Relaxed structures: Im-3m Nb(110) on P63/mmc Na3As(0001)

11 cells of Nb(110) on 4 of Na3As(0001), with [1-15] along [1-100]; the film is strained by +4.8% and −1.7% in the plane and −2.2% along its normal. The learned potential PET-MAD placed the film on the substrate, for up to three pairs of terminations. DFT then relaxed up to 6 Å on each side of the interface, with the rest of the substrate held and the rest of the film rigid, and the same atoms of each slab alone.

The interface (As20Na60Nb55), relaxed in r2SCAN+rVV10:
135
Lattice="0 8.6788 0 -10.0214 0 0 0 0 46.08" pbc="T T F"
Na -10.02 2.894 6.774
Na -5.009 2.894 6.774
Na -7.514 7.234 6.774
Na -2.503 7.234 6.774
As -7.516 1.444 8.204
As -2.505 1.444 8.204
As -5.01 5.784 8.204
As 0 5.784 8.204
Na -7.515 4.338 8.284
Na -2.504 4.338 8.284
Na -10.02 8.677 8.284
Na -5.009 8.677 8.284
Na -5.016 2.888 9.771
Na -0.006 2.888 9.771
Na -7.522 7.228 9.771
Na -2.511 7.228 9.771
Na -7.529 1.445 11.189
Na -2.518 1.445 11.189
Na -5.023 5.784 11.189
Na -0.012 5.784 11.189
Na -5.011 0 12.708
Na 0 0 12.708
As -5.011 2.893 12.708
As 0 2.893 12.708
Na -7.516 4.339 12.708
Na -2.505 4.339 12.708
As -7.516 7.232 12.708
As -2.505 7.232 12.708
Na -7.516 1.446 14.218
Na -2.505 1.446 14.218
Na -5.011 5.786 14.218
Na 0 5.786 14.218
Na -5.011 2.893 15.662
Na 0 2.893 15.662
Na -7.516 7.232 15.662
Na -2.505 7.232 15.662
Na -5.011 0 17.172
Na 0 0 17.172
As -7.516 1.446 17.172
As -2.505 1.446 17.172
Na -7.516 4.339 17.172
Na -2.505 4.339 17.172
As -5.011 5.786 17.172
As 0 5.786 17.172
Na -5.011 2.893 18.682
Na 0 2.893 18.682
Na -7.516 7.232 18.682
Na -2.505 7.232 18.682
Na -7.516 1.446 20.127
Na -2.505 1.446 20.127
Na -5.011 5.786 20.127
Na 0 5.786 20.127
Na -5.011 0 21.637
Na 0 0 21.637
As -5.011 2.893 21.637
As 0 2.893 21.637
Na -7.516 4.339 21.637
Na -2.505 4.339 21.637
As -7.516 7.232 21.637
As -2.505 7.232 21.637
Na -7.513 1.218 23.085
Na -2.413 1.508 23.055
Na -9.908 5.837 23.127
Na -5.078 5.928 23.082
Na -9.456 3.108 24.631
Na -5.668 3.379 24.643
Na -2.408 6.289 24.61
Na -7.645 7.078 24.862
Na -4.843 0.022 25.29
As -7.389 1.307 25.941
As -4.904 5.856 26.025
As -0.064 5.548 26.126
Na -2.502 4.057 27.352
Na -9.444 8.223 27.385
Na -7.435 5.283 27.519
Na -9.276 2.892 27.689
Na -2.575 7.026 27.675
Na -5.559 2.688 27.769
Na -6.001 8.031 27.84
As -3.03 1.249 28.676
Nb -8.011 1.289 30.565
Nb -0.773 2.037 30.574
Nb -3.521 2.942 30.607
Nb -4.397 5.978 30.62
Nb -2.505 8.282 30.626
Nb -5.25 0.507 30.66
Nb -6.286 3.709 30.709
Nb -8.948 4.429 30.654
Nb -1.646 5.209 30.658
Nb -7.164 6.836 30.697
Nb -9.825 7.564 30.674
Nb -0.27 0.483 32.819
Nb -3.012 1.272 32.814
Nb -5.763 2.061 32.834
Nb -8.487 2.84 32.826
Nb -1.189 3.622 32.839
Nb -4.854 7.573 32.839
Nb -7.579 8.393 32.841
Nb -3.932 4.431 32.871
Nb -6.673 5.228 32.879
Nb -9.405 5.999 32.872
Nb -2.106 6.777 32.879
Nb -5.29 0.472 35.111
Nb -8.023 1.261 35.111
Nb -0.734 2.05 35.111
Nb -3.467 2.839 35.111
Nb -6.2 3.628 35.111
Nb -8.934 4.417 35.111
Nb -1.645 5.206 35.111
Nb -4.378 5.995 35.111
Nb -7.112 6.784 35.111
Nb -9.845 7.573 35.111
Nb -2.556 8.362 35.111
Nb -0.277 0.47 37.411
Nb -3.01 1.259 37.411
Nb -5.743 2.048 37.411
Nb -8.476 2.837 37.411
Nb -1.188 3.626 37.411
Nb -3.921 4.415 37.411
Nb -6.654 5.204 37.411
Nb -9.387 5.993 37.411
Nb -2.099 6.782 37.411
Nb -4.832 7.571 37.411
Nb -7.565 8.36 37.411
Nb -5.284 0.466 39.59
Nb -8.017 1.255 39.59
Nb -0.729 2.044 39.59
Nb -3.462 2.833 39.59
Nb -6.195 3.622 39.59
Nb -8.928 4.411 39.59
Nb -1.64 5.2 39.59
Nb -4.373 5.989 39.59
Nb -7.106 6.778 39.59
Nb -9.839 7.566 39.59
Nb -2.551 8.355 39.59

The strained slab of Im-3m Nb(110) alone (Nb55), relaxed in r2SCAN+rVV10:
55
Lattice="0 8.6788 0 -10.0214 0 0 0 0 22.4" pbc="T T F"
Nb -5.201 0.382 6.725
Nb -7.935 1.169 6.724
Nb -0.646 1.961 6.727
Nb -3.38 2.747 6.724
Nb -6.111 3.535 6.725
Nb -8.844 4.328 6.725
Nb -1.556 5.118 6.724
Nb -4.289 5.905 6.727
Nb -7.031 6.69 6.724
Nb -9.752 7.485 6.721
Nb -2.471 8.272 6.724
Nb -0.196 0.392 8.902
Nb -2.929 1.179 8.902
Nb -5.663 1.968 8.902
Nb -8.396 2.758 8.902
Nb -1.107 3.547 8.902
Nb -3.84 4.336 8.902
Nb -6.574 5.124 8.902
Nb -9.307 5.914 8.902
Nb -2.018 6.703 8.902
Nb -4.751 7.491 8.902
Nb -7.486 8.28 8.901
Nb -5.21 0.396 11.201
Nb -7.943 1.185 11.201
Nb -0.655 1.974 11.201
Nb -3.388 2.763 11.201
Nb -6.121 3.552 11.201
Nb -8.854 4.341 11.201
Nb -1.566 5.13 11.201
Nb -4.299 5.919 11.201
Nb -7.032 6.708 11.201
Nb -9.765 7.497 11.201
Nb -2.477 8.286 11.201
Nb -0.198 0.394 13.501
Nb -2.931 1.183 13.501
Nb -5.664 1.972 13.501
Nb -8.397 2.761 13.501
Nb -1.109 3.55 13.501
Nb -3.842 4.339 13.501
Nb -6.575 5.128 13.501
Nb -9.308 5.917 13.501
Nb -2.02 6.706 13.501
Nb -4.753 7.495 13.501
Nb -7.486 8.284 13.501
Nb -5.204 0.39 15.679
Nb -7.938 1.179 15.679
Nb -0.649 1.968 15.679
Nb -3.382 2.757 15.679
Nb -6.115 3.546 15.679
Nb -8.849 4.335 15.679
Nb -1.56 5.124 15.679
Nb -4.293 5.913 15.679
Nb -7.027 6.702 15.679
Nb -9.76 7.49 15.679
Nb -2.471 8.28 15.679
